Relaxed structures from a DFT study of an O vacancy in amorphous InGaZnO4 (cooled at 3 K/ps)

They can include metastable forms and reference structures, such as a clean host or a free molecule. Learned potentials proposed many of the starting structures, and made any amorphous part.

A periodic cell (Ga24In24O95Zn24), relaxed in HSE06:
167
Lattice="12.8775 0 0 0 12.8775 0 0 0 12.8775" pbc="T T T"
O 5.296 4.466 0.413
O 10.69 10.755 0.446
O 5.375 1.46 0.512
O 8.436 8.93 0.543
O 9.999 1.156 0.629
O 11.131 7.204 0.663
O 1.239 10.162 0.69
Zn 9.224 12.176 0.916
Zn 11.763 0.699 0.98
In 3.283 4.81 1.061
O 5.928 8.538 1.071
Zn 10.331 8.925 1.129
In 3.413 11.185 1.106
O 9.678 4.485 1.215
Ga 7.628 7.295 1.189
Zn 12.423 10.844 1.302
In 2.189 8.264 1.424
O 0.642 1.391 1.54
O 5.547 11.582 1.489
O 3.567 6.734 1.701
In 8.8 2.517 1.753
In 7.063 10.199 1.768
Ga 6.03 0.46 1.878
O 1.45 4.295 1.895
Ga 10.47 5.997 1.874
O 7.8 0.666 2.211
Zn 6.073 4.723 2.252
O 9.192 7.272 2.464
O 8.765 11.068 2.513
O 6.653 6.506 2.575
O 3.552 9.414 2.606
Ga 0.953 2.76 2.733
O 0.753 7.56 2.65
O 11.842 12.37 2.673
O 7.157 3.31 2.777
O 11.62 9.521 2.753
O 2.553 12.006 2.759
In 4.982 7.804 2.88
Zn 0.602 5.678 2.988
Zn 0.87 12.794 3.032
O 4.239 4.244 3.091
O 11.562 5.423 3.205
O 5.177 1.042 3.394
Ga 4.186 2.511 3.644
O 9.827 2.598 3.706
O 6.7 9.074 3.743
In 10.514 10.958 3.717
O 2.388 2.103 3.754
Ga 12.871 8.7 3.814
Zn 8.098 12.609 3.847
O 12.446 2.754 3.948
Zn 11.169 1.144 4.139
In 8.453 7.91 4.241
Ga 10.897 4.101 4.313
In 2.966 10.743 4.295
Zn 3.487 5.34 4.628
O 6.546 11.783 4.638
In 7.89 3.312 4.662
O 1.619 5.619 4.65
O 1.123 9.91 4.679
O 9.809 12.625 4.737
O 4.675 6.955 4.808
O 9.231 4.874 4.893
O 0.771 0.183 4.96
O 9.455 9.591 4.962
Ga 6.192 10.118 5.219
Ga 2.303 1.176 5.405
In 5.598 0.507 5.511
O 4.374 2.257 5.532
O 12.501 7.919 5.46
O 7.595 1.48 5.63
O 6.312 4.503 5.625
O 4.379 9.893 5.561
O 3.444 12.556 5.612
Ga 0.985 6.742 5.882
Zn 12.788 2.699 6.025
O 11.696 4.27 6.014
Ga 6.013 6.295 5.953
O 7.731 7.081 5.973
O 11.36 1.266 6.248
O 11.792 10.669 6.202
Zn 3.911 8.195 6.428
Ga 0.515 9.473 6.488
In 9.352 0.825 6.621
Ga 5.018 3.587 6.62
O 3.785 4.91 6.6
Zn 8.923 5.495 6.624
Ga 10.03 10.219 6.597
O 2.02 8.089 6.707
In 12.66 12.554 6.71
O 1.558 2.137 6.778
O 6.899 9.888 6.915
O 5.414 7.322 7.391
O 1.353 11.046 7.372
O 0.67 5.833 7.478
O 9.521 11.792 7.535
O 5.592 12.642 7.5
Ga 11.841 5.12 7.617
In 3.332 11.812 7.591
Zn 7.712 8.27 7.662
O 9.591 8.94 7.795
O 10.283 6.052 7.948
O 9.152 2.447 8.035
O 5.784 2.768 8.029
Zn 2.501 5.043 8.003
O 7.754 4.944 8.133
Ga 6.146 10.99 8.181
O 12.816 8.81 8.305
O 0.136 0.393 8.701
Ga 7.482 3.198 8.713
Zn 1.261 7.415 8.74
O 4.454 10.451 8.736
O 3.279 0.575 8.841
Zn 1.728 1.732 8.769
O 11.986 3.794 8.908
In 5.313 1.069 9.248
O 3.063 6.632 9.178
Ga 10.302 3.191 9.262
Ga 8.926 6.012 9.34
In 5.215 6.743 9.337
In 10.978 8.602 9.306
In 0.234 10.929 9.284
Ga 9.172 11.391 9.323
O 2.348 3.656 9.353
O 7.521 7.335 9.43
O 7.365 11.517 9.415
O 7.22 1.859 10.012
O 9.194 4.4 10.202
O 5.301 4.855 10.248
O 0.568 6.251 10.287
O 9.615 9.903 10.385
O 1.873 10.352 10.431
O 10.072 12.587 10.407
In 11.983 0.764 10.488
O 10.058 7.148 10.522
Ga 3.741 3.893 10.583
Zn 3.737 10.897 10.561
In 0.528 4.123 10.668
O 10.508 2.264 10.851
O 5.062 12.423 10.859
O 0.755 2.061 10.991
O 4.533 2.29 11.021
Zn 2.592 6.612 11.121
In 8.301 8.366 11.266
O 12.235 8.999 11.267
O 6.533 9.498 11.264
Zn 6.725 11.41 11.298
In 8.707 1.115 11.417
O 4.695 7.245 11.376
Zn 11.091 10.9 11.463
In 12.052 6.859 11.743
Ga 1.114 9.451 11.82
O 2.666 4.714 11.886
O 11.867 4.758 11.957
Zn 5.911 5.749 11.972
Ga 4.351 0.75 12.067
In 9.927 4.042 12.117
Ga 5.193 8.774 12.257
O 3.825 9.962 12.345
O 12.502 12.623 12.25
Zn 6.191 2.924 12.395
O 7.606 6.562 12.378
O 1.631 7.745 12.358
O 7.886 12.374 12.402
Zn 1.256 0.911 12.525
O 8.107 2.851 12.551
O 2.886 12.832 12.711

A periodic cell (Ga24In24O95Zn24), relaxed in r2SCAN:
167
Lattice="12.8775 0 0 0 12.8775 0 0 0 12.8775" pbc="T T T"
O 5.406 1.487 0.423
O 5.424 4.365 0.477
O 10.7 10.721 0.477
O 10.005 1.077 0.603
O 11.113 7.211 0.639
O 8.404 8.933 0.621
O 1.255 10.144 0.737
Zn 9.254 12.096 0.847
Zn 11.775 0.597 0.907
In 3.376 4.743 1.082
O 5.916 8.507 1.105
In 3.407 11.165 1.112
O 9.692 4.527 1.249
Ga 7.632 7.26 1.231
Zn 10.298 8.897 1.157
Zn 12.432 10.75 1.363
O 0.631 1.345 1.457
In 2.2 8.222 1.457
O 5.53 11.601 1.487
In 8.909 2.527 1.713
O 3.567 6.686 1.726
Ga 6.017 0.49 1.814
In 7.035 10.2 1.824
O 1.489 4.245 1.882
Ga 10.51 6.029 1.903
O 7.719 0.905 2.298
Zn 6.269 4.477 2.32
O 6.652 6.379 2.549
O 9.208 7.274 2.505
O 8.712 11.196 2.516
O 0.705 7.503 2.622
O 3.571 9.385 2.633
O 11.858 12.296 2.602
Ga 0.924 2.709 2.681
O 11.554 9.463 2.771
O 2.564 12.017 2.762
In 5.006 7.724 2.895
Zn 0.638 5.612 2.974
Zn 0.856 12.742 2.974
O 4.3 4.237 3.108
O 11.587 5.437 3.234
O 5.157 1.082 3.34
O 9.844 2.61 3.633
Ga 4.128 2.511 3.665
In 10.475 10.977 3.695
O 2.341 2.089 3.761
Ga 12.827 8.633 3.803
O 6.702 9.041 3.771
O 12.447 2.736 3.938
Zn 8.106 12.754 3.865
Zn 11.186 1.181 4.157
In 7.688 3.394 4.299
Ga 10.848 4.118 4.31
In 8.485 7.891 4.306
In 2.954 10.713 4.288
Zn 3.517 5.336 4.635
O 1.641 5.579 4.642
O 1.089 9.87 4.621
O 6.557 11.787 4.585
O 9.857 12.686 4.714
O 4.671 6.968 4.848
O 0.697 0.159 4.895
O 9.166 4.824 4.875
O 9.449 9.623 4.983
Ga 6.203 10.136 5.226
Ga 2.24 1.123 5.388
In 5.608 0.529 5.459
O 7.587 1.533 5.468
O 4.35 2.262 5.545
O 12.488 7.881 5.475
O 3.449 12.566 5.533
O 4.375 9.952 5.643
O 6.322 4.53 5.694
Ga 0.992 6.702 5.872
Zn 12.795 2.745 6.026
O 11.719 4.307 5.969
Ga 6.003 6.314 6.012
O 7.735 7.079 6.031
O 11.323 1.35 6.324
O 11.805 10.667 6.255
Ga 0.518 9.445 6.446
Zn 3.921 8.211 6.465
In 9.278 0.921 6.618
Ga 5.021 3.584 6.633
O 3.768 4.902 6.609
Zn 8.765 5.326 6.623
Ga 10.008 10.284 6.62
O 2.032 8.062 6.678
In 12.607 12.595 6.676
O 1.466 1.993 6.82
O 6.942 9.901 6.904
O 1.456 11.032 7.214
O 5.408 7.356 7.433
O 0.65 5.83 7.487
In 3.463 11.742 7.483
O 9.455 11.862 7.484
O 5.615 12.632 7.472
Ga 11.796 5.141 7.589
Zn 7.742 8.293 7.685
O 10.189 5.983 7.872
O 9.585 9.024 7.86
Zn 2.501 5.057 8.012
O 9.014 2.482 8.123
O 5.757 2.739 8.053
O 7.624 5.02 8.197
Ga 6.236 10.998 8.205
O 0.047 8.864 8.325
O 0.161 0.189 8.735
Zn 1.284 7.402 8.74
O 4.53 10.421 8.747
O 3.239 0.464 8.806
Zn 1.722 1.658 8.84
Ga 7.375 3.301 8.844
O 11.935 3.798 8.877
In 0.543 10.929 9.114
In 5.248 1.046 9.246
O 3.1 6.616 9.201
Ga 10.239 3.228 9.282
O 2.318 3.655 9.336
Ga 8.948 6.087 9.324
Ga 9.312 11.391 9.332
In 5.282 6.706 9.377
In 11.01 8.791 9.374
O 7.442 11.553 9.423
O 7.52 7.38 9.459
O 11.416 10.928 9.489
O 9.136 4.467 10.208
O 7.056 2.057 10.25
O 5.343 4.783 10.298
O 0.603 6.247 10.271
O 9.889 12.834 10.318
In 11.855 0.746 10.416
O 10.129 7.185 10.48
O 1.921 10.42 10.497
Ga 3.716 3.887 10.573
In 0.487 4.102 10.613
O 9.441 9.935 10.59
Zn 3.838 10.866 10.559
O 0.733 1.992 10.843
O 10.529 2.378 10.904
O 5.097 12.407 10.86
O 4.364 2.218 10.952
Zn 2.611 6.582 11.141
In 8.264 8.375 11.311
O 12.301 9.029 11.311
O 6.467 9.507 11.285
Zn 6.813 11.397 11.291
O 4.723 7.174 11.436
In 8.679 1.18 11.485
Zn 11.105 10.797 11.502
In 12.089 6.887 11.725
O 2.701 4.7 11.913
Ga 1.176 9.455 11.858
O 11.901 4.785 11.971
Ga 4.327 0.721 12.059
Zn 6.228 2.883 12.148
In 9.917 4.167 12.115
Zn 5.951 5.699 12.053
O 12.475 12.547 12.116
Ga 5.169 8.739 12.295
O 3.774 9.908 12.35
Zn 1.226 0.848 12.403
O 7.659 6.542 12.398
O 1.645 7.726 12.367
O 7.812 12.432 12.492
O 8.145 2.929 12.619
O 2.857 12.799 12.697

A periodic cell (Ga24In24O95Zn24), relaxed in HSE06:
167
Lattice="12.8775 0 0 0 12.8775 0 0 0 12.8775" pbc="T T T"
O 5.406 1.475 0.434
O 5.416 4.376 0.48
O 10.697 10.707 0.47
O 10.008 1.077 0.606
O 11.092 7.185 0.632
O 8.397 8.933 0.633
O 1.254 10.139 0.734
Zn 9.251 12.095 0.824
Zn 11.779 0.602 0.915
In 3.376 4.755 1.101
O 5.904 8.525 1.103
In 3.408 11.171 1.107
O 9.678 4.509 1.229
Ga 7.62 7.272 1.228
Zn 10.296 8.881 1.152
Zn 12.429 10.741 1.353
O 0.635 1.36 1.47
In 2.194 8.222 1.464
O 5.531 11.601 1.504
In 8.909 2.511 1.708
O 3.554 6.689 1.746
Ga 6.01 0.488 1.83
In 7.028 10.201 1.817
O 1.499 4.253 1.904
Ga 10.483 6.01 1.898
O 7.709 0.912 2.303
Zn 6.263 4.489 2.329
O 6.629 6.394 2.528
O 9.19 7.254 2.519
O 8.697 11.203 2.498
O 0.697 7.524 2.625
O 3.565 9.38 2.623
O 11.87 12.285 2.588
Ga 0.935 2.717 2.691
O 11.549 9.468 2.777
O 2.561 11.994 2.759
In 5 7.731 2.886
Zn 0.625 5.63 2.981
Zn 0.864 12.756 2.976
O 4.29 4.225 3.114
O 11.571 5.413 3.214
O 5.155 1.08 3.353
O 9.861 2.598 3.607
In 10.456 10.989 3.648
Ga 4.13 2.507 3.682
O 2.346 2.083 3.775
Ga 12.827 8.651 3.812
O 6.715 9.057 3.763
O 12.458 2.73 3.942
Zn 8.103 12.763 3.869
Zn 11.184 1.176 4.16
In 7.697 3.379 4.303
Ga 10.854 4.101 4.308
In 8.496 7.94 4.301
In 2.954 10.703 4.28
Zn 3.511 5.342 4.641
O 1.639 5.616 4.643
O 1.097 9.874 4.633
O 6.562 11.799 4.609
O 9.861 12.669 4.705
O 4.683 6.968 4.837
O 0.694 0.152 4.901
O 9.176 4.763 4.9
O 9.482 9.642 4.973
Ga 6.197 10.142 5.218
Ga 2.235 1.108 5.39
In 5.615 0.534 5.469
O 7.605 1.526 5.478
O 12.495 7.898 5.478
O 3.447 12.561 5.546
O 4.374 2.26 5.551
O 4.377 9.934 5.599
O 6.326 4.542 5.703
Ga 0.991 6.719 5.884
Zn 12.79 2.729 6.019
O 11.734 4.305 5.964
Ga 6.018 6.326 5.994
O 7.746 7.09 6.005
O 11.323 1.328 6.317
O 11.835 10.677 6.306
Zn 3.924 8.21 6.452
Ga 0.533 9.451 6.457
In 9.289 0.909 6.616
Ga 5.028 3.593 6.632
O 3.749 4.877 6.607
Zn 8.777 5.339 6.621
Ga 10.037 10.301 6.612
O 2.033 8.072 6.68
In 12.624 12.601 6.687
O 1.454 1.96 6.825
O 6.912 9.894 6.902
O 1.467 11.037 7.24
O 5.399 7.328 7.43
O 0.644 5.84 7.491
In 3.449 11.784 7.501
O 9.462 11.864 7.484
O 5.609 12.651 7.476
Ga 11.797 5.138 7.58
Zn 7.76 8.302 7.677
O 9.6 9.034 7.838
O 10.2 5.986 7.871
O 5.762 2.744 8.049
Zn 2.504 5.061 8.025
O 9.037 2.462 8.12
O 7.66 4.994 8.205
Ga 6.223 11.013 8.19
O 0.044 8.86 8.335
O 0.143 0.169 8.748
O 4.515 10.455 8.734
O 3.247 0.494 8.816
Ga 7.395 3.272 8.816
Zn 1.267 7.393 8.759
Zn 1.709 1.659 8.855
O 11.934 3.803 8.871
In 0.53 10.914 9.115
In 5.25 1.067 9.249
O 3.087 6.622 9.209
Ga 10.245 3.225 9.281
Ga 8.953 6.072 9.322
Ga 9.31 11.386 9.328
O 2.314 3.669 9.362
In 5.261 6.712 9.373
O 7.532 7.37 9.444
In 11.002 8.786 9.356
O 7.444 11.539 9.402
O 11.415 10.905 9.504
O 7.074 2.041 10.222
O 9.174 4.468 10.219
O 5.32 4.81 10.296
O 0.595 6.238 10.303
O 9.897 12.809 10.333
In 11.855 0.726 10.431
O 10.137 7.188 10.462
O 1.895 10.433 10.508
Ga 3.715 3.894 10.593
In 0.47 4.098 10.604
O 9.428 9.911 10.568
Zn 3.817 10.886 10.552
O 0.72 1.998 10.836
O 5.093 12.427 10.846
O 10.527 2.354 10.888
O 4.391 2.236 10.967
Zn 2.605 6.571 11.153
In 8.246 8.37 11.299
O 12.299 8.997 11.318
O 6.48 9.514 11.294
Zn 6.804 11.407 11.265
O 4.734 7.203 11.418
In 8.671 1.168 11.463
Zn 11.081 10.755 11.496
In 12.031 6.866 11.703
O 2.722 4.705 11.941
Ga 1.165 9.446 11.861
O 11.89 4.767 11.957
Ga 4.336 0.728 12.058
In 9.93 4.117 12.114
Zn 5.931 5.717 12.052
O 12.483 12.565 12.131
Zn 6.227 2.882 12.185
Ga 5.17 8.759 12.29
O 3.802 9.951 12.342
Zn 1.228 0.854 12.411
O 7.637 6.57 12.394
O 1.7 7.753 12.372
O 7.816 12.432 12.467
O 8.15 2.901 12.609
O 2.869 12.818 12.706

A periodic cell (Ga24In24O95Zn24), relaxed in r2SCAN:
167
Lattice="12.8775 0 0 0 12.8775 0 0 0 12.8775" pbc="T T T"
O 5.349 4.405 0.394
O 5.432 1.505 0.452
O 10.667 10.794 0.501
O 11.102 7.243 0.638
O 8.406 8.921 0.607
O 10.007 1.172 0.651
O 1.234 10.174 0.725
Zn 11.766 0.648 0.905
In 3.335 4.782 1.027
Zn 9.182 12.223 0.989
O 5.902 8.532 1.089
Zn 10.296 8.952 1.141
In 3.425 11.186 1.108
Ga 7.621 7.278 1.227
O 9.772 4.505 1.275
Zn 12.412 10.807 1.338
O 0.661 1.339 1.427
In 2.206 8.268 1.417
O 5.537 11.616 1.473
O 3.556 6.716 1.693
Ga 6.071 0.495 1.83
In 8.825 2.572 1.816
O 1.462 4.266 1.823
In 7.035 10.213 1.799
Ga 10.506 6.053 1.891
O 7.835 0.702 2.227
Zn 6.12 4.643 2.247
O 9.192 7.25 2.53
Ga 1.034 2.692 2.623
O 6.637 6.462 2.577
O 0.715 7.546 2.588
O 3.559 9.414 2.631
O 8.731 11.091 2.563
O 11.851 12.361 2.638
O 11.569 9.497 2.757
O 2.58 12.035 2.755
Zn 0.687 5.668 2.907
In 4.976 7.771 2.89
O 7.284 3.386 2.956
Zn 0.872 12.746 2.959
O 4.248 4.252 3.065
O 11.609 5.504 3.247
O 5.225 1.077 3.362
Ga 4.217 2.526 3.641
O 2.42 2.082 3.706
O 9.939 2.698 3.741
In 10.494 10.982 3.718
Ga 12.839 8.661 3.783
O 6.661 9.066 3.781
O 12.574 2.694 3.903
Zn 8.094 12.741 3.932
Zn 11.249 1.126 4.168
Ga 11.212 3.982 4.158
In 8.451 7.983 4.287
In 2.955 10.742 4.294
Zn 3.51 5.321 4.635
O 1.625 5.587 4.604
O 1.093 9.89 4.62
O 6.534 11.777 4.606
O 9.872 12.687 4.732
O 4.636 6.982 4.83
O 0.742 0.196 4.879
In 8.041 3.465 4.862
O 9.467 9.636 5.007
Ga 6.171 10.139 5.252
Ga 2.3 1.171 5.37
O 12.487 7.893 5.445
In 5.614 0.529 5.489
O 7.628 1.421 5.532
O 4.303 2.233 5.541
O 3.454 12.561 5.541
O 6.109 4.521 5.575
O 4.348 9.953 5.668
Ga 0.983 6.705 5.841
O 11.678 4.264 5.935
Ga 6.01 6.303 5.95
O 7.778 6.988 5.969
Zn 12.782 2.721 6.187
O 11.819 10.671 6.248
O 11.366 1.313 6.332
Zn 3.906 8.183 6.439
Ga 0.518 9.44 6.437
Ga 4.925 3.581 6.646
O 3.643 4.864 6.606
Zn 8.794 5.174 6.56
Ga 10.037 10.259 6.647
In 9.325 0.864 6.673
O 2.014 8.055 6.668
In 12.69 12.576 6.661
O 1.5 1.977 6.839
O 6.933 9.863 6.916
O 1.461 11.027 7.216
O 0.6 5.837 7.45
O 5.417 7.33 7.383
In 3.474 11.725 7.486
O 9.462 11.818 7.516
O 5.607 12.6 7.489
Ga 11.761 5.141 7.559
Zn 7.763 8.239 7.643
O 10.136 5.938 7.804
O 9.605 8.966 7.845
O 5.739 2.711 8.018
Zn 2.431 5.061 8.028
O 9.017 2.423 8.165
O 7.601 4.98 8.189
Ga 6.232 10.964 8.225
O 0.03 8.877 8.318
O 0.166 0.182 8.735
Zn 1.258 7.412 8.72
O 3.242 0.436 8.829
Ga 7.356 3.268 8.833
O 11.928 3.783 8.829
O 4.524 10.404 8.772
Zn 1.734 1.638 8.873
In 0.53 10.927 9.115
O 3.072 6.633 9.17
In 5.249 1.03 9.259
Ga 10.236 3.22 9.293
O 2.301 3.644 9.333
Ga 8.92 6.056 9.292
In 5.258 6.71 9.332
O 7.504 7.36 9.435
In 11 8.8 9.394
Ga 9.296 11.397 9.361
O 7.431 11.561 9.43
O 11.408 10.937 9.517
O 9.159 4.467 10.216
O 0.571 6.255 10.241
O 7.04 2.052 10.253
O 5.309 4.793 10.254
In 11.854 0.733 10.416
O 10.112 7.168 10.448
O 9.883 12.83 10.351
O 1.903 10.432 10.503
Ga 3.702 3.886 10.565
In 0.486 4.104 10.613
O 9.423 9.924 10.586
Zn 3.819 10.89 10.572
O 0.732 1.987 10.83
O 10.545 2.373 10.912
O 5.104 12.409 10.884
O 4.357 2.225 10.965
Zn 2.59 6.611 11.107
In 8.251 8.351 11.292
O 12.261 9.033 11.321
O 6.47 9.506 11.273
Zn 6.819 11.396 11.304
O 4.702 7.195 11.393
In 8.682 1.194 11.522
Zn 11.046 10.83 11.526
In 12.062 6.885 11.713
O 2.647 4.719 11.867
Ga 1.134 9.471 11.853
O 11.902 4.786 11.963
Zn 5.936 5.721 11.989
Ga 4.356 0.736 12.085
In 9.925 4.128 12.141
O 12.472 12.564 12.135
Zn 6.231 2.905 12.162
O 1.624 7.741 12.344
Ga 5.161 8.747 12.274
Zn 1.237 0.835 12.383
O 7.634 6.539 12.402
O 3.762 9.909 12.356
O 7.831 12.426 12.489
O 8.135 2.948 12.636
O 2.875 12.808 12.691

A periodic cell (Ga24In24O95Zn24), relaxed in HSE06:
167
Lattice="12.8775 0 0 0 12.8775 0 0 0 12.8775" pbc="T T T"
O 5.346 4.42 0.408
O 5.426 1.492 0.464
O 10.667 10.784 0.498
O 11.087 7.221 0.631
O 8.4 8.92 0.618
O 10.008 1.182 0.658
O 1.233 10.168 0.722
Zn 11.767 0.651 0.915
In 3.339 4.795 1.046
Zn 9.168 12.237 0.969
O 5.891 8.546 1.087
Zn 10.296 8.938 1.13
In 3.426 11.193 1.105
O 9.759 4.493 1.249
Ga 7.611 7.287 1.224
Zn 12.411 10.8 1.336
O 0.662 1.357 1.443
In 2.2 8.269 1.427
O 5.538 11.612 1.491
O 3.543 6.717 1.72
Ga 6.065 0.489 1.841
In 8.822 2.567 1.806
O 1.48 4.275 1.849
In 7.028 10.208 1.796
Ga 10.483 6.035 1.883
O 7.826 0.711 2.226
Zn 6.118 4.647 2.269
O 9.177 7.23 2.541
O 8.712 11.102 2.541
Ga 1.043 2.703 2.635
O 6.617 6.475 2.557
O 0.71 7.566 2.595
O 3.555 9.409 2.621
O 11.859 12.355 2.633
O 11.567 9.502 2.764
O 2.573 12.009 2.753
Zn 0.678 5.685 2.918
In 4.971 7.777 2.885
O 7.311 3.401 2.954
Zn 0.88 12.767 2.969
O 4.248 4.237 3.077
O 11.596 5.478 3.224
O 5.233 1.08 3.373
O 2.421 2.071 3.719
Ga 4.213 2.516 3.655
O 9.952 2.686 3.721
In 10.467 10.987 3.672
Ga 12.84 8.678 3.794
O 6.679 9.073 3.774
O 12.582 2.694 3.913
Zn 8.088 12.753 3.932
Zn 11.241 1.115 4.165
Ga 11.21 3.972 4.157
In 8.461 7.999 4.285
In 2.956 10.733 4.288
Zn 3.506 5.329 4.641
O 1.624 5.617 4.61
O 1.103 9.892 4.634
O 6.541 11.785 4.629
O 9.871 12.665 4.723
O 4.648 6.982 4.822
O 0.744 0.19 4.894
In 8.057 3.458 4.855
O 9.496 9.637 4.994
Ga 6.171 10.139 5.242
Ga 2.3 1.158 5.378
O 12.494 7.906 5.449
In 5.621 0.531 5.496
O 7.643 1.42 5.536
O 4.319 2.226 5.546
O 6.12 4.531 5.592
O 4.354 9.934 5.622
O 3.454 12.554 5.552
O 11.682 4.258 5.93
Ga 6.016 6.313 5.945
Ga 0.982 6.719 5.854
O 7.777 7.005 5.954
Zn 12.778 2.698 6.152
O 11.365 1.287 6.318
O 11.845 10.675 6.294
Zn 3.908 8.187 6.428
Ga 0.532 9.444 6.45
Ga 4.933 3.584 6.641
O 3.632 4.839 6.604
Zn 8.798 5.175 6.561
Ga 10.061 10.268 6.634
In 9.335 0.852 6.665
O 2.015 8.061 6.673
In 12.699 12.574 6.67
O 1.492 1.962 6.839
O 6.906 9.857 6.915
O 1.47 11.033 7.241
O 5.399 7.304 7.389
Ga 11.763 5.133 7.549
O 0.594 5.841 7.453
In 3.459 11.768 7.503
O 9.473 11.819 7.511
O 5.601 12.62 7.492
Zn 7.78 8.251 7.641
O 10.145 5.935 7.803
O 9.619 8.979 7.829
O 5.742 2.715 8.013
Zn 2.438 5.061 8.038
O 9.042 2.409 8.152
O 7.632 4.956 8.203
Ga 6.219 10.979 8.209
O 0.03 8.872 8.329
O 0.148 0.166 8.744
Zn 1.24 7.399 8.737
O 3.25 0.47 8.835
Ga 7.376 3.237 8.799
O 11.928 3.787 8.826
O 4.508 10.439 8.757
Zn 1.72 1.644 8.88
In 0.52 10.914 9.116
O 3.058 6.634 9.181
In 5.251 1.05 9.26
Ga 10.243 3.219 9.287
Ga 8.926 6.042 9.291
In 5.236 6.714 9.333
O 2.298 3.658 9.36
O 7.518 7.351 9.423
In 10.995 8.8 9.381
Ga 9.294 11.39 9.352
O 7.434 11.545 9.407
O 11.411 10.917 9.532
O 7.061 2.027 10.213
O 9.2 4.469 10.225
O 5.288 4.82 10.259
O 0.564 6.246 10.273
In 11.855 0.716 10.428
O 10.121 7.172 10.432
O 9.891 12.803 10.365
O 1.877 10.445 10.515
Ga 3.702 3.894 10.585
In 0.473 4.101 10.604
O 9.413 9.903 10.567
Zn 3.8 10.906 10.565
O 0.719 1.992 10.824
O 10.539 2.346 10.89
O 5.097 12.429 10.868
O 4.39 2.245 10.981
Zn 2.583 6.598 11.12
In 8.235 8.348 11.28
O 12.259 9.001 11.326
O 6.483 9.513 11.282
Zn 6.81 11.407 11.277
O 4.714 7.224 11.378
In 8.669 1.184 11.491
Zn 11.019 10.802 11.522
In 12.003 6.862 11.689
O 2.668 4.721 11.897
O 11.892 4.767 11.95
Ga 1.123 9.462 11.857
Zn 5.916 5.738 11.993
Ga 4.362 0.742 12.081
In 9.94 4.076 12.137
O 12.475 12.585 12.149
Zn 6.223 2.907 12.206
Ga 5.163 8.767 12.27
O 3.791 9.954 12.348
Zn 1.236 0.844 12.394
O 7.615 6.567 12.397
O 1.68 7.769 12.351
O 7.829 12.433 12.465
O 8.136 2.921 12.616
O 2.885 12.828 12.702
